Relaxed structures from a DFT study of EtCp adsorbed on Mo(110)

They can include metastable forms and reference structures, such as a clean host or a free molecule. Learned potentials proposed many of the starting structures, and made any amorphous part.

A slab (C7H9Mo64), relaxed in rev-vdW-DF2 with the first 32 atoms held:
80
Lattice="10.9074 0 0 -3.6358 10.2836 0 0 0 25" pbc="T T F"
Mo 0 0 6
Mo 2.727 0 6
Mo 5.454 0 6
Mo 8.181 0 6
Mo -0.909 2.571 6
Mo 1.818 2.571 6
Mo 4.545 2.571 6
Mo 7.272 2.571 6
Mo -1.818 5.142 6
Mo 0.909 5.142 6
Mo 3.636 5.142 6
Mo 6.363 5.142 6
Mo -2.727 7.713 6
Mo 0 7.713 6
Mo 2.727 7.713 6
Mo 5.454 7.713 6
Mo 0.909 1.285 8.226
Mo 3.636 1.285 8.226
Mo 6.363 1.285 8.226
Mo 9.089 1.285 8.226
Mo 0 3.856 8.226
Mo 2.727 3.856 8.226
Mo 5.454 3.856 8.226
Mo 8.181 3.856 8.226
Mo -0.909 6.427 8.226
Mo 1.818 6.427 8.226
Mo 4.545 6.427 8.226
Mo 7.272 6.427 8.226
Mo -1.818 8.998 8.226
Mo 0.909 8.998 8.226
Mo 3.636 8.998 8.226
Mo 6.363 8.998 8.226
Mo 7.275 2.567 10.445
Mo 3.618 5.116 10.431
Mo -0.003 7.714 10.444
Mo 5.444 7.698 10.449
Mo 0.007 0.011 10.451
Mo 1.819 2.568 10.465
Mo 4.554 2.565 10.468
Mo 9.992 2.58 10.47
Mo 0.899 5.144 10.47
Mo 6.359 5.132 10.453
Mo 9.07 5.157 10.472
Mo 2.719 7.707 10.456
Mo 8.164 7.724 10.479
Mo -0.898 10.281 10.468
Mo 1.836 10.272 10.472
Mo 4.563 10.275 10.485
Mo 0.937 1.305 12.582
Mo 3.632 1.298 12.614
Mo 6.371 1.291 12.596
Mo 9.084 1.35 12.594
Mo 5.483 3.829 12.583
Mo 0.017 3.859 12.604
Mo 2.731 3.86 12.586
Mo 8.164 3.884 12.602
Mo -0.904 6.443 12.599
Mo 1.779 6.445 12.584
Mo 4.554 6.428 12.586
Mo -1.756 9.013 12.578
Mo 0.931 8.993 12.608
Mo 7.242 6.436 12.715
Mo 3.642 8.968 12.706
Mo 6.388 9.043 12.721
C 5.663 6.679 14.627
C 4.419 7.52 14.63
C 6.806 7.629 14.719
C 4.874 8.928 14.729
C 6.311 8.984 14.949
H 9.984 1.55 14.984
H 4.231 9.715 15.14
H 5.672 5.766 15.23
H 3.565 7.188 15.227
H 7.763 7.337 15.165
H -2.848 10.046 15.593
C 6.998 9.951 15.885
C 9.991 1.045 15.976
H 8.954 1.001 16.339
H -0.349 1.703 16.649
H 6.995 9.493 16.894

A slab (C7H9Mo64), relaxed in rev-vdW-DF2 with the first 32 atoms held:
80
Lattice="10.9074 0 0 -3.6358 10.2836 0 0 0 25" pbc="T T F"
Mo 0 0 6
Mo 2.727 0 6
Mo 5.454 0 6
Mo 8.181 0 6
Mo -0.909 2.571 6
Mo 1.818 2.571 6
Mo 4.545 2.571 6
Mo 7.272 2.571 6
Mo -1.818 5.142 6
Mo 0.909 5.142 6
Mo 3.636 5.142 6
Mo 6.363 5.142 6
Mo -2.727 7.713 6
Mo 0 7.713 6
Mo 2.727 7.713 6
Mo 5.454 7.713 6
Mo 0.909 1.285 8.226
Mo 3.636 1.285 8.226
Mo 6.363 1.285 8.226
Mo 9.089 1.285 8.226
Mo 0 3.856 8.226
Mo 2.727 3.856 8.226
Mo 5.454 3.856 8.226
Mo 8.181 3.856 8.226
Mo -0.909 6.427 8.226
Mo 1.818 6.427 8.226
Mo 4.545 6.427 8.226
Mo 7.272 6.427 8.226
Mo -1.818 8.998 8.226
Mo 0.909 8.998 8.226
Mo 3.636 8.998 8.226
Mo 6.363 8.998 8.226
Mo 10.906 0.001 10.443
Mo 7.28 2.583 10.45
Mo 3.637 5.14 10.443
Mo -0.018 7.688 10.432
Mo 8.167 0.01 10.477
Mo -0.899 2.568 10.469
Mo 1.837 2.559 10.473
Mo 4.559 2.561 10.477
Mo 0.915 5.136 10.468
Mo 9.087 5.139 10.467
Mo 6.357 5.151 10.469
Mo 2.723 7.704 10.457
Mo 5.436 7.727 10.473
Mo 8.173 7.717 10.468
Mo -0.916 10.277 10.456
Mo 1.808 10.27 10.451
Mo 0.932 1.278 12.607
Mo 9.152 1.299 12.574
Mo -0.007 3.87 12.611
Mo 2.736 3.863 12.598
Mo 5.445 3.92 12.574
Mo 8.197 3.879 12.591
Mo -0.906 6.432 12.59
Mo 1.845 6.398 12.583
Mo 4.53 6.447 12.607
Mo 7.287 6.425 12.611
Mo -1.855 9.014 12.583
Mo 0.915 9.007 12.596
Mo 6.366 9.009 12.598
Mo 3.645 1.258 12.708
Mo 6.393 1.329 12.706
Mo 3.607 8.998 12.709
C 2.025 9.273 14.633
C 0.796 10.14 14.633
C 4.917 1.258 14.726
C 3.182 10.2 14.727
C 6.356 1.28 14.932
H 4.302 2.061 15.149
H 2.016 8.362 15.238
H -0.06 9.827 15.237
H 4.145 9.89 15.151
H 6.705 3.304 15.546
H 8.145 2.286 15.551
C 7.067 2.29 15.795
C 6.863 2.01 17.291
H 7.249 1.016 17.562
H 5.796 2.043 17.556
H 7.389 2.759 17.9

A slab (C7H9Mo64), relaxed in rev-vdW-DF2 with the first 32 atoms held:
80
Lattice="10.9074 0 0 -3.6358 10.2836 0 0 0 25" pbc="T T F"
Mo 0 0 6
Mo 2.727 0 6
Mo 5.454 0 6
Mo 8.181 0 6
Mo -0.909 2.571 6
Mo 1.818 2.571 6
Mo 4.545 2.571 6
Mo 7.272 2.571 6
Mo -1.818 5.142 6
Mo 0.909 5.142 6
Mo 3.636 5.142 6
Mo 6.363 5.142 6
Mo -2.727 7.713 6
Mo 0 7.713 6
Mo 2.727 7.713 6
Mo 5.454 7.713 6
Mo 0.909 1.285 8.226
Mo 3.636 1.285 8.226
Mo 6.363 1.285 8.226
Mo 9.089 1.285 8.226
Mo 0 3.856 8.226
Mo 2.727 3.856 8.226
Mo 5.454 3.856 8.226
Mo 8.181 3.856 8.226
Mo -0.909 6.427 8.226
Mo 1.818 6.427 8.226
Mo 4.545 6.427 8.226
Mo 7.272 6.427 8.226
Mo -1.818 8.998 8.226
Mo 0.909 8.998 8.226
Mo 3.636 8.998 8.226
Mo 6.363 8.998 8.226
Mo 4.551 2.591 10.443
Mo 7.277 2.57 10.447
Mo 7.264 10.261 10.441
Mo 5.437 0.015 10.473
Mo 8.175 0.003 10.453
Mo -0.893 2.567 10.468
Mo 1.846 2.58 10.458
Mo -1.81 5.14 10.466
Mo 0.914 5.14 10.465
Mo 6.371 5.144 10.474
Mo 3.642 5.163 10.453
Mo -2.718 7.704 10.472
Mo 0 7.713 10.462
Mo 2.722 7.715 10.459
Mo 5.452 7.708 10.47
Mo -0.921 10.282 10.477
Mo 6.383 1.289 12.612
Mo 9.041 1.298 12.589
Mo 2.707 3.819 12.639
Mo 0.003 3.858 12.634
Mo 5.499 3.851 12.572
Mo 8.207 3.857 12.608
Mo -0.895 6.416 12.612
Mo 1.819 6.414 12.602
Mo 4.53 6.409 12.599
Mo 7.285 6.435 12.608
Mo -1.768 8.986 12.636
Mo 0.943 8.974 12.604
Mo 3.629 8.989 12.596
Mo 6.345 8.992 12.583
Mo 0.849 1.232 12.654
Mo 3.694 1.31 12.747
C 1.345 2.716 14.514
C 2.867 2.638 14.629
C 1.965 0.455 14.66
C 3.219 1.218 14.845
C 0.811 1.353 14.794
H 0.814 3.55 15.011
H 6.058 9.581 14.97
H -1.731 9.698 15.025
H 3.425 3.393 15.196
H 9.732 1.777 15.482
H 3.984 0.908 15.559
C -0.323 1.131 15.771
C 6.484 9.971 15.922
H 7.297 9.297 16.229
H 5.678 9.897 16.666
H 0.013 1.492 16.765

A slab (C7H9Mo64), relaxed in rev-vdW-DF2 with the first 32 atoms held:
80
Lattice="10.9074 0 0 -3.6358 10.2836 0 0 0 25" pbc="T T F"
Mo 0 0 6
Mo 2.727 0 6
Mo 5.454 0 6
Mo 8.181 0 6
Mo -0.909 2.571 6
Mo 1.818 2.571 6
Mo 4.545 2.571 6
Mo 7.272 2.571 6
Mo -1.818 5.142 6
Mo 0.909 5.142 6
Mo 3.636 5.142 6
Mo 6.363 5.142 6
Mo -2.727 7.713 6
Mo 0 7.713 6
Mo 2.727 7.713 6
Mo 5.454 7.713 6
Mo 0.909 1.285 8.226
Mo 3.636 1.285 8.226
Mo 6.363 1.285 8.226
Mo 9.089 1.285 8.226
Mo 0 3.856 8.226
Mo 2.727 3.856 8.226
Mo 5.454 3.856 8.226
Mo 8.181 3.856 8.226
Mo -0.909 6.427 8.226
Mo 1.818 6.427 8.226
Mo 4.545 6.427 8.226
Mo 7.272 6.427 8.226
Mo -1.818 8.998 8.226
Mo 0.909 8.998 8.226
Mo 3.636 8.998 8.226
Mo 6.363 8.998 8.226
Mo 7.275 2.567 10.445
Mo 3.618 5.116 10.431
Mo -0.003 7.714 10.444
Mo 5.444 7.698 10.449
Mo 0.007 0.011 10.451
Mo 1.819 2.568 10.465
Mo 4.553 2.565 10.467
Mo 9.992 2.58 10.47
Mo 0.899 5.144 10.47
Mo 6.359 5.132 10.453
Mo 9.07 5.157 10.472
Mo 2.719 7.706 10.456
Mo 8.164 7.724 10.479
Mo -0.898 10.28 10.468
Mo 1.836 10.272 10.472
Mo 4.563 10.275 10.484
Mo 0.937 1.305 12.582
Mo 3.632 1.297 12.614
Mo 6.37 1.291 12.596
Mo 9.084 1.349 12.594
Mo 5.482 3.829 12.583
Mo 0.016 3.858 12.604
Mo 2.73 3.86 12.586
Mo 8.164 3.883 12.602
Mo -0.905 6.442 12.599
Mo 1.779 6.444 12.584
Mo 4.554 6.427 12.586
Mo -1.757 9.013 12.577
Mo 0.93 8.992 12.607
Mo 7.241 6.437 12.716
Mo 3.64 8.968 12.705
Mo 6.386 9.043 12.721
C 5.666 6.681 14.627
C 4.42 7.518 14.63
C 6.805 7.635 14.721
C 4.87 8.928 14.73
H 9.921 1.554 15.006
C 6.307 8.988 14.95
H 4.223 9.713 15.137
H 5.677 5.768 15.23
H 3.566 7.183 15.226
H 7.764 7.345 15.168
H -2.863 10.079 15.574
C 6.99 9.961 15.882
C 9.957 1.041 15.993
H 8.929 0.973 16.377
H -0.382 1.706 16.66
H 7.013 9.497 16.888

A slab (C7H9Mo64), relaxed in rev-vdW-DF2 with the first 32 atoms held:
80
Lattice="10.9074 0 0 -3.6358 10.2836 0 0 0 25" pbc="T T F"
Mo 0 0 6
Mo 2.727 0 6
Mo 5.454 0 6
Mo 8.181 0 6
Mo -0.909 2.571 6
Mo 1.818 2.571 6
Mo 4.545 2.571 6
Mo 7.272 2.571 6
Mo -1.818 5.142 6
Mo 0.909 5.142 6
Mo 3.636 5.142 6
Mo 6.363 5.142 6
Mo -2.727 7.713 6
Mo 0 7.713 6
Mo 2.727 7.713 6
Mo 5.454 7.713 6
Mo 0.909 1.285 8.226
Mo 3.636 1.285 8.226
Mo 6.363 1.285 8.226
Mo 9.089 1.285 8.226
Mo 0 3.856 8.226
Mo 2.727 3.856 8.226
Mo 5.454 3.856 8.226
Mo 8.181 3.856 8.226
Mo -0.909 6.427 8.226
Mo 1.818 6.427 8.226
Mo 4.545 6.427 8.226
Mo 7.272 6.427 8.226
Mo -1.818 8.998 8.226
Mo 0.909 8.998 8.226
Mo 3.636 8.998 8.226
Mo 6.363 8.998 8.226
Mo 3.652 5.157 10.439
Mo 0.004 7.707 10.449
Mo -0.926 10.27 10.443
Mo 7.255 10.272 10.45
Mo 5.434 0.011 10.475
Mo 8.177 0.004 10.46
Mo 1.819 2.54 10.457
Mo -0.906 2.566 10.465
Mo 4.543 2.581 10.477
Mo 7.271 2.571 10.462
Mo -1.813 5.135 10.464
Mo 0.918 5.129 10.467
Mo 6.374 5.136 10.471
Mo 2.721 7.717 10.455
Mo 5.457 7.716 10.47
Mo 8.182 7.704 10.473
Mo 0.941 1.317 12.638
Mo 6.393 1.267 12.605
Mo 9.1 1.288 12.602
Mo 5.476 3.826 12.634
Mo 8.195 3.848 12.611
Mo -0.008 3.851 12.629
Mo 2.756 3.924 12.64
Mo -0.9 6.403 12.604
Mo 7.267 6.414 12.61
Mo 1.801 6.468 12.603
Mo 4.553 6.458 12.57
Mo -1.798 8.958 12.573
Mo 0.913 8.981 12.609
Mo 3.648 9.003 12.605
Mo 6.374 9.018 12.6
Mo 3.634 1.223 12.75
C 1.501 2.964 14.519
C 2.105 1.567 14.634
C 3.832 3.18 14.692
C 2.588 3.939 14.787
C 3.558 1.738 14.85
H 0.526 3.171 15
H 4.777 3.613 15.065
H 1.593 0.781 15.201
H 1.556 5.756 15.296
H 3.311 5.802 15.543
H 4.119 1.118 15.553
C 2.419 5.159 15.657
C 2.212 4.805 17.136
H 1.304 4.2 17.274
H 3.066 4.229 17.523
H 2.11 5.716 17.743
